Relaxed point defects in CaRh3Si2 (P6/mmm)

Each is one defect in a periodic cell, named by the atoms that it adds and removes. Nearby atoms may have rearranged, and its site needn't be the most stable one. Unless it was free, the lattice is the bulk crystal's, which may come from another functional.

One Rh vacancy (Ca9Rh26Si18), relaxed in r2SCAN:
53
Lattice="-8.3982 -4.8487 0 8.3982 -4.8487 0 0 0 10.6655" pbc="T T T"
Ca 2.799 -4.849 0.013
Si -5.599 -6.292 0.133
Si -5.599 -3.405 0.133
Rh -1.4 -7.273 1.778
Rh 1.379 -7.304 1.778
Rh -4.178 -7.242 1.778
Rh -0.079 -4.849 1.778
Rh 5.678 -4.849 1.778
Rh -4.178 -2.455 1.778
Rh -1.4 -2.424 1.778
Rh 1.379 -2.393 1.778
Si -5.599 -6.292 3.422
Si -5.599 -3.405 3.422
Ca 2.799 -4.849 3.543
Si -2.68 -8.142 3.612
Si -0.119 -6.404 3.612
Ca -2.788 -4.849 3.578
Ca 8.387 -4.849 3.578
Si -0.119 -3.294 3.612
Si -2.68 -1.555 3.612
Rh -4.221 -7.252 5.139
Rh 1.421 -7.294 5.139
Rh -4.221 -2.445 5.139
Rh 1.421 -2.404 5.139
Rh -5.599 -4.849 5.394
Rh -1.4 -7.273 5.496
Rh 0.037 -4.849 5.495
Rh 5.561 -4.849 5.495
Rh -1.4 -2.424 5.496
Si 2.799 -7.956 7.11
Si 0.261 -6.615 7.11
Ca -2.749 -4.849 7.11
Ca 2.799 -4.849 7.11
Ca 8.348 -4.849 7.11
Si 0.261 -3.082 7.11
Si 5.338 -3.082 7.11
Si -3.06 -1.767 7.11
Si 2.799 -1.741 7.11
Rh -1.4 -7.273 8.725
Rh 0.037 -4.849 8.725
Rh 5.561 -4.849 8.725
Rh -1.4 -2.424 8.725
Rh -5.599 -4.849 8.826
Rh -4.221 -7.252 9.082
Rh 1.421 -7.294 9.082
Rh -4.221 -2.445 9.082
Rh 1.421 -2.404 9.082
Si -2.68 -8.142 10.609
Si -0.119 -6.404 10.609
Ca -2.788 -4.849 10.643
Ca 8.387 -4.849 10.643
Si -0.119 -3.294 10.609
Si -2.68 -1.555 10.609
